Relaxed structures from a DFT study of the Ti-terminated rock-salt TiN(111) / fcc Ir(111) junction

They can include metastable forms and reference structures, such as a clean host or a free molecule. Learned potentials proposed many of the starting structures, and made any amorphous part.

The stack (Ir80N52Ti65, net moment 11.9 μB), relaxed in r2SCAN under constraints:
197
Lattice="10.8326 0 0 -5.4163 9.3813 0 0 0 34" pbc="T T F"
Ti 0 0 6.5
Ti 7.916 0.722 6.5
Ti 5 1.443 6.5
Ti 2.083 2.165 6.5
Ti -0.833 2.887 6.5
Ti 7.083 3.608 6.5
Ti 4.166 4.33 6.5
Ti 1.25 5.051 6.5
Ti -1.667 5.773 6.5
Ti 6.25 6.495 6.5
Ti 3.333 7.216 6.5
Ti 0.417 7.938 6.5
Ti -2.5 8.66 6.5
N 1.667 0.481 7.719
N 9.583 1.203 7.719
N 6.666 1.924 7.719
N 3.75 2.646 7.719
N 0.833 3.368 7.719
N -2.083 4.089 7.719
N 5.833 4.811 7.719
N 2.916 5.533 7.719
N 0 6.254 7.719
N -2.916 6.976 7.719
N 5 7.697 7.719
N 2.083 8.419 7.719
N -0.833 9.141 7.719
Ti 6.25 0.241 8.937
Ti 3.333 0.962 8.937
Ti 0.417 1.684 8.937
Ti 8.333 2.405 8.937
Ti 5.416 3.127 8.937
Ti 2.5 3.849 8.937
Ti -0.417 4.57 8.937
Ti 7.5 5.292 8.937
Ti 4.583 6.014 8.937
Ti 1.667 6.735 8.937
Ti -1.25 7.457 8.937
Ti -4.166 8.179 8.937
Ti 3.75 8.9 8.937
N 0 0 10.156
N 7.916 0.722 10.156
N 5 1.443 10.156
N 2.083 2.165 10.156
N -0.833 2.887 10.156
N 7.083 3.608 10.156
N 4.166 4.33 10.156
N 1.25 5.051 10.156
N -1.667 5.773 10.156
N 6.25 6.495 10.156
N 3.333 7.216 10.156
N 0.417 7.938 10.156
N -2.5 8.66 10.156
Ti 1.673 0.474 11.395
Ti 9.578 1.202 11.396
Ti 6.669 1.924 11.396
Ti 3.754 2.647 11.386
Ti 0.827 3.364 11.389
Ti -2.087 4.093 11.398
Ti 5.834 4.822 11.394
Ti 2.912 5.535 11.391
Ti -0.007 6.252 11.399
Ti -2.914 6.974 11.403
Ti 5.002 7.702 11.394
Ti 2.085 8.418 11.396
Ti -0.829 9.136 11.393
N 6.247 0.235 12.595
N 3.333 0.962 12.593
N 0.417 1.691 12.591
N 8.325 2.409 12.598
N 5.41 3.126 12.591
N 2.5 3.85 12.587
N -0.421 4.569 12.601
N 7.494 5.294 12.608
N 4.588 6.015 12.596
N 1.672 6.727 12.595
N -1.247 7.451 12.608
N -4.161 8.186 12.603
N 3.755 8.902 12.598
Ti 0.003 0.02 13.814
Ti 7.914 0.717 13.801
Ti 5.001 1.431 13.83
Ti 2.083 2.17 13.835
Ti -0.85 2.882 13.822
Ti 7.062 3.608 13.824
Ti 4.168 4.334 13.842
Ti 1.248 5.042 13.836
Ti 6.25 6.519 13.839
Ti 3.342 7.219 13.814
Ti 0.436 7.921 13.818
Ti -2.479 8.66 13.841
Ti -1.676 5.76 13.851
N 1.698 0.523 15.034
N 6.631 1.918 15.047
N 3.747 2.652 15.014
N 0.835 3.357 15.028
N 5.788 4.822 15.042
N 2.923 5.519 15.026
N 9.574 1.221 15.056
N -2.14 4.104 15.095
N 0.014 6.195 15.065
N -2.894 6.99 15.115
N 5.03 7.732 15.072
N 2.102 8.391 15.057
N -0.814 9.12 15.067
Ti 6.296 0.222 16.203
Ti 3.409 1.007 16.222
Ti 0.425 1.675 16.235
Ti 8.281 2.388 16.199
Ti 5.372 3.151 16.234
Ti 2.498 3.827 16.216
Ti -0.44 4.443 16.219
Ti 7.375 5.329 16.214
Ti 4.524 6.073 16.23
Ti 1.685 6.684 16.23
Ti -1.147 7.426 16.2
Ti -4.119 8.274 16.211
Ti 3.755 8.924 16.194
Ir 7.887 0.554 18.32
Ir -0.271 0.488 18.366
Ir 2.38 0.519 18.42
Ir 5.125 0.563 18.392
Ir -1.54 2.892 18.386
Ir 1.108 2.946 18.382
Ir 3.792 2.867 18.372
Ir 6.595 2.884 18.39
Ir 5.223 5.166 18.432
Ir 2.496 5.256 18.38
Ir 3.782 7.568 18.363
Ir 1.057 7.657 18.391
Ir -2.884 5.224 18.537
Ir -0.231 5.325 18.475
Ir 6.486 7.491 18.459
Ir -1.659 7.605 18.542
Ir 1.095 1.339 20.684
Ir 3.784 1.336 20.69
Ir 6.515 1.336 20.666
Ir 9.244 1.324 20.665
Ir 5.164 3.648 20.696
Ir -0.22 3.696 20.692
Ir 2.465 3.677 20.691
Ir 7.905 3.654 20.706
Ir -1.585 6.036 20.739
Ir 1.127 6.039 20.698
Ir 3.82 5.993 20.682
Ir 6.524 5.975 20.721
Ir 5.148 8.337 20.679
Ir -3.001 8.368 20.722
Ir -0.271 8.397 20.701
Ir 2.449 8.37 20.667
Ir -0.254 2.115 22.905
Ir 2.45 2.113 22.913
Ir 5.167 2.098 22.91
Ir 7.878 2.1 22.905
Ir 6.527 4.436 22.921
Ir -1.595 4.457 22.92
Ir 1.114 4.466 22.915
Ir 3.819 4.451 22.913
Ir -2.961 6.8 22.926
Ir -0.238 6.813 22.923
Ir 2.471 6.809 22.907
Ir 5.169 6.796 22.913
Ir -1.615 9.149 22.917
Ir 1.107 9.147 22.905
Ir 3.812 9.147 22.9
Ir -4.329 9.152 22.917
Ir -0.249 0.547 25.114
Ir 2.46 0.547 25.114
Ir 5.168 0.547 25.114
Ir 7.876 0.547 25.114
Ir -1.603 2.892 25.114
Ir 1.105 2.892 25.114
Ir 3.814 2.892 25.114
Ir 6.522 2.892 25.114
Ir -2.957 5.237 25.114
Ir -0.249 5.237 25.114
Ir 2.46 5.237 25.114
Ir 5.168 5.237 25.114
Ir -4.311 7.583 25.114
Ir -1.603 7.583 25.114
Ir 1.105 7.583 25.114
Ir 3.814 7.583 25.114
Ir 1.105 1.328 27.338
Ir 3.814 1.328 27.338
Ir 6.522 1.328 27.338
Ir 9.23 1.328 27.338
Ir -0.249 3.674 27.338
Ir 2.46 3.674 27.338
Ir 5.168 3.674 27.338
Ir 7.876 3.674 27.338
Ir -1.603 6.019 27.338
Ir 1.105 6.019 27.338
Ir 3.814 6.019 27.338
Ir 6.522 6.019 27.338
Ir -2.957 8.364 27.338
Ir -0.249 8.364 27.338
Ir 2.46 8.364 27.338
Ir 5.168 8.364 27.338

One of the parted halves (N52Ti65), relaxed in r2SCAN with the first 52 atoms held:
117
Lattice="10.8326 0 0 -5.4163 9.3813 0 0 0 34" pbc="T T F"
Ti 0 0 6.5
Ti 7.916 0.722 6.5
Ti 5 1.443 6.5
Ti 2.083 2.165 6.5
Ti -0.833 2.887 6.5
Ti 7.083 3.608 6.5
Ti 4.166 4.33 6.5
Ti 1.25 5.051 6.5
Ti -1.667 5.773 6.5
Ti 6.25 6.495 6.5
Ti 3.333 7.216 6.5
Ti 0.417 7.938 6.5
Ti -2.5 8.66 6.5
N 1.667 0.481 7.719
N 9.583 1.203 7.719
N 6.666 1.924 7.719
N 3.75 2.646 7.719
N 0.833 3.368 7.719
N -2.083 4.089 7.719
N 5.833 4.811 7.719
N 2.916 5.533 7.719
N 0 6.254 7.719
N -2.916 6.976 7.719
N 5 7.697 7.719
N 2.083 8.419 7.719
N -0.833 9.141 7.719
Ti 6.25 0.241 8.937
Ti 3.333 0.962 8.937
Ti 0.417 1.684 8.937
Ti 8.333 2.405 8.937
Ti 5.416 3.127 8.937
Ti 2.5 3.849 8.937
Ti -0.417 4.57 8.937
Ti 7.5 5.292 8.937
Ti 4.583 6.014 8.937
Ti 1.667 6.735 8.937
Ti -1.25 7.457 8.937
Ti -4.166 8.179 8.937
Ti 3.75 8.9 8.937
N 0 0 10.156
N 7.916 0.722 10.156
N 5 1.443 10.156
N 2.083 2.165 10.156
N -0.833 2.887 10.156
N 7.083 3.608 10.156
N 4.166 4.33 10.156
N 1.25 5.051 10.156
N -1.667 5.773 10.156
N 6.25 6.495 10.156
N 3.333 7.216 10.156
N 0.417 7.938 10.156
N -2.5 8.66 10.156
Ti 1.667 0.481 11.383
Ti 9.582 1.203 11.383
Ti 6.666 1.925 11.383
Ti 3.75 2.646 11.383
Ti 0.834 3.367 11.383
Ti -2.083 4.089 11.383
Ti 5.832 4.811 11.383
Ti 2.917 5.532 11.383
Ti 0 6.254 11.383
Ti -2.916 6.976 11.383
Ti 5 7.698 11.383
Ti 2.083 8.419 11.383
Ti -0.833 9.141 11.383
N 6.25 0.24 12.586
N 3.333 0.962 12.586
N 0.416 1.683 12.586
N 8.333 2.405 12.586
N 5.416 3.127 12.586
N 2.5 3.849 12.586
N -0.417 4.57 12.586
N 7.499 5.292 12.586
N 4.583 6.014 12.586
N 1.667 6.735 12.586
N -1.25 7.456 12.586
N -4.167 8.178 12.586
N 3.75 8.9 12.586
Ti 0 0 13.83
Ti 7.916 0.721 13.83
Ti 4.999 1.443 13.829
Ti 2.083 2.165 13.83
Ti -0.833 2.886 13.829
Ti 7.083 3.608 13.829
Ti 4.166 4.33 13.829
Ti 1.25 5.051 13.829
Ti -1.667 5.773 13.83
Ti 6.249 6.495 13.83
Ti 3.333 7.216 13.83
Ti 0.416 7.938 13.83
Ti -2.5 8.659 13.829
N 1.666 0.481 15.069
N 9.582 1.203 15.069
N 6.666 1.924 15.069
N 3.75 2.646 15.069
N 0.833 3.367 15.069
N -2.084 4.089 15.068
N 5.833 4.811 15.069
N 2.916 5.533 15.069
N -0.001 6.254 15.069
N -2.917 6.976 15.069
N 4.999 7.697 15.069
N 2.082 8.419 15.069
N -0.834 9.141 15.069
Ti 6.249 0.241 16.149
Ti 3.333 0.962 16.15
Ti 0.415 1.684 16.149
Ti 8.333 2.406 16.15
Ti 5.416 3.127 16.149
Ti -0.417 4.57 16.149
Ti 7.499 5.292 16.15
Ti 4.583 6.014 16.15
Ti 1.666 6.735 16.149
Ti -4.167 8.178 16.149
Ti 3.749 8.9 16.149
Ti 2.5 3.849 16.15
Ti -1.25 7.457 16.15

One of the parted halves (N52Ti65, net moment 25 μB), relaxed in r2SCAN with the first 52 atoms held:
117
Lattice="10.8326 0 0 -5.4163 9.3813 0 0 0 34" pbc="T T F"
Ti 0 0 6.5
Ti 7.916 0.722 6.5
Ti 5 1.443 6.5
Ti 2.083 2.165 6.5
Ti -0.833 2.887 6.5
Ti 7.083 3.608 6.5
Ti 4.166 4.33 6.5
Ti 1.25 5.051 6.5
Ti -1.667 5.773 6.5
Ti 6.25 6.495 6.5
Ti 3.333 7.216 6.5
Ti 0.417 7.938 6.5
Ti -2.5 8.66 6.5
N 1.667 0.481 7.719
N 9.583 1.203 7.719
N 6.666 1.924 7.719
N 3.75 2.646 7.719
N 0.833 3.368 7.719
N -2.083 4.089 7.719
N 5.833 4.811 7.719
N 2.916 5.533 7.719
N 0 6.254 7.719
N -2.916 6.976 7.719
N 5 7.697 7.719
N 2.083 8.419 7.719
N -0.833 9.141 7.719
Ti 6.25 0.241 8.937
Ti 3.333 0.962 8.937
Ti 0.417 1.684 8.937
Ti 8.333 2.405 8.937
Ti 5.416 3.127 8.937
Ti 2.5 3.849 8.937
Ti -0.417 4.57 8.937
Ti 7.5 5.292 8.937
Ti 4.583 6.014 8.937
Ti 1.667 6.735 8.937
Ti -1.25 7.457 8.937
Ti -4.166 8.179 8.937
Ti 3.75 8.9 8.937
N 0 0 10.156
N 7.916 0.722 10.156
N 5 1.443 10.156
N 2.083 2.165 10.156
N -0.833 2.887 10.156
N 7.083 3.608 10.156
N 4.166 4.33 10.156
N 1.25 5.051 10.156
N -1.667 5.773 10.156
N 6.25 6.495 10.156
N 3.333 7.216 10.156
N 0.417 7.938 10.156
N -2.5 8.66 10.156
Ti 1.667 0.482 11.378
Ti 9.582 1.203 11.378
Ti 6.666 1.925 11.378
Ti 3.75 2.647 11.379
Ti 0.834 3.367 11.378
Ti -2.082 4.09 11.379
Ti 5.832 4.811 11.378
Ti 2.917 5.533 11.379
Ti 0 6.254 11.378
Ti -2.917 6.976 11.378
Ti 5 7.697 11.378
Ti 2.083 8.419 11.378
Ti -0.833 9.14 11.378
N 6.25 0.241 12.599
N 3.333 0.962 12.599
N 0.416 1.684 12.599
N 8.332 2.405 12.6
N 5.416 3.127 12.599
N 2.5 3.849 12.6
N -0.417 4.571 12.599
N 7.499 5.292 12.599
N 4.583 6.014 12.6
N 1.666 6.736 12.599
N -1.25 7.457 12.599
N -4.166 8.179 12.599
N 3.749 8.9 12.599
Ti 0.001 0 13.84
Ti 7.916 0.722 13.84
Ti 4.999 1.443 13.84
Ti 2.083 2.165 13.841
Ti -0.834 2.887 13.84
Ti 7.083 3.608 13.84
Ti 4.166 4.33 13.841
Ti 1.249 5.052 13.84
Ti -1.667 5.774 13.841
Ti 6.25 6.494 13.841
Ti 3.333 7.216 13.841
Ti 0.417 7.938 13.84
Ti -2.5 8.66 13.84
N 1.667 0.481 15.064
N 9.582 1.203 15.063
N 6.666 1.925 15.064
N 3.749 2.646 15.064
N 0.833 3.368 15.065
N -2.084 4.089 15.064
N 5.833 4.811 15.064
N 2.916 5.533 15.064
N 0 6.254 15.063
N -2.917 6.976 15.065
N 4.999 7.698 15.064
N 2.083 8.42 15.064
N -0.833 9.14 15.064
Ti 6.249 0.24 16.178
Ti 3.335 0.961 16.178
Ti 0.414 1.682 16.176
Ti 8.332 2.404 16.178
Ti 5.416 3.128 16.177
Ti 2.501 3.849 16.177
Ti -0.417 4.57 16.177
Ti 7.5 5.292 16.177
Ti 4.583 6.013 16.178
Ti 1.666 6.736 16.177
Ti -1.249 7.456 16.177
Ti -4.168 8.178 16.177
Ti 3.75 8.9 16.178

One of the parted halves (Ir80), relaxed in r2SCAN with the first 32 atoms held:
80
Lattice="10.8326 0 0 -5.4163 9.3813 0 0 0 34" pbc="T T F"
Ir -0.249 0.547 25.114
Ir 2.46 0.547 25.114
Ir 5.168 0.547 25.114
Ir 7.876 0.547 25.114
Ir -1.603 2.892 25.114
Ir 1.105 2.892 25.114
Ir 3.814 2.892 25.114
Ir 6.522 2.892 25.114
Ir -2.957 5.237 25.114
Ir -0.249 5.237 25.114
Ir 2.46 5.237 25.114
Ir 5.168 5.237 25.114
Ir -4.311 7.583 25.114
Ir -1.603 7.583 25.114
Ir 1.105 7.583 25.114
Ir 3.814 7.583 25.114
Ir 1.105 1.328 27.338
Ir 3.814 1.328 27.338
Ir 6.522 1.328 27.338
Ir 9.23 1.328 27.338
Ir -0.249 3.674 27.338
Ir 2.46 3.674 27.338
Ir 5.168 3.674 27.338
Ir 7.876 3.674 27.338
Ir -1.603 6.019 27.338
Ir 1.105 6.019 27.338
Ir 3.814 6.019 27.338
Ir 6.522 6.019 27.338
Ir -2.957 8.364 27.338
Ir -0.249 8.364 27.338
Ir 2.46 8.364 27.338
Ir 5.168 8.364 27.338
Ir -0.249 0.546 18.501
Ir 2.46 0.546 18.501
Ir 5.168 0.546 18.501
Ir 7.876 0.547 18.501
Ir -1.603 2.892 18.501
Ir 1.106 2.892 18.501
Ir 3.814 2.892 18.501
Ir 6.522 2.892 18.501
Ir -2.957 5.237 18.501
Ir -0.248 5.237 18.501
Ir 2.46 5.237 18.501
Ir 5.168 5.237 18.501
Ir -4.311 7.583 18.501
Ir -1.603 7.583 18.501
Ir 1.106 7.582 18.501
Ir 3.814 7.583 18.501
Ir 1.104 1.324 20.68
Ir 3.812 1.324 20.679
Ir 6.52 1.324 20.679
Ir 9.228 1.324 20.679
Ir -0.251 3.67 20.679
Ir 2.458 3.67 20.679
Ir 5.166 3.67 20.679
Ir 7.874 3.67 20.679
Ir -1.605 6.015 20.679
Ir 1.104 6.015 20.679
Ir 3.812 6.015 20.679
Ir 6.52 6.015 20.679
Ir -2.959 8.36 20.679
Ir -0.251 8.36 20.679
Ir 2.458 8.36 20.68
Ir 5.166 8.36 20.679
Ir -0.249 2.108 22.901
Ir 2.459 2.108 22.901
Ir 5.167 2.108 22.901
Ir 7.875 2.108 22.901
Ir -1.603 4.453 22.901
Ir 1.105 4.453 22.901
Ir 3.813 4.453 22.901
Ir 6.521 4.453 22.901
Ir -2.958 6.799 22.901
Ir -0.249 6.799 22.901
Ir 2.459 6.799 22.901
Ir 5.167 6.799 22.901
Ir -4.312 9.144 22.901
Ir -1.604 9.144 22.901
Ir 1.105 9.144 22.901
Ir 3.813 9.144 22.901
